Relaxed crystal structures

SnGeS3 (P21/c), relaxed in HSE06+D3:
{"group": "P2_1/c", "cell": {"a": 7.125, "b": 9.931, "c": 6.81, "beta": 105.33}, "sites": [["Sn", "4e", 0.1292, 0.0863, 0.269], ["Ge", "4e", 0.3224, 0.7055, 0.5013], ["S", "4e", 0.0507, 0.6803, 0.9267], ["S", "4e", 0.2247, 0.5001, 0.4093], ["S", "4e", 0.4849, 0.2093, 0.6797]]}

SnS2 (P63mc), relaxed in r2SCAN:
{"group": "P6_3mc", "cell": {"a": 3.674, "c": 12.554}, "sites": [["Sn", "2b", "1/3", "2/3", 0], ["S", "2a", 0, 0, 0.1164], ["S", "2b", "1/3", "2/3", 0.3836]]}

Bi2Sn5S8 (P-3m1), relaxed in HSE06+D3:
{"group": "P-3m1", "cell": {"a": 4.018, "c": 25.623}, "sites": [["Bi", "2c", 0, 0, 0.397], ["Sn", "1a", 0, 0, 0], ["Sn", "2d", "1/3", "2/3", 0.1304], ["Sn", "2d", "1/3", "2/3", 0.7389], ["S", "2c", 0, 0, 0.1952], ["S", "2d", "1/3", "2/3", 0.325], ["S", "2d", "1/3", "2/3", 0.5491], ["S", "2d", "1/3", "2/3", 0.9349]]}

Hg2Sn3S8 (C2/m), relaxed in HSE06+D3:
{"group": "C2/m", "cell": {"a": 12.761, "b": 7.519, "c": 6.442, "beta": 110.8}, "sites": [["Hg", "4i", 0.3587, 0, 0.8995], ["Sn", "2a", 0, 0, 0], ["Sn", "4h", 0, 0.2555, 0.5], ["S", "4i", 0.1184, 0, 0.7523], ["S", "4i", 0.3697, 0, 0.2885], ["S", "8j", 0.1246, 0.2187, 0.2757]]}
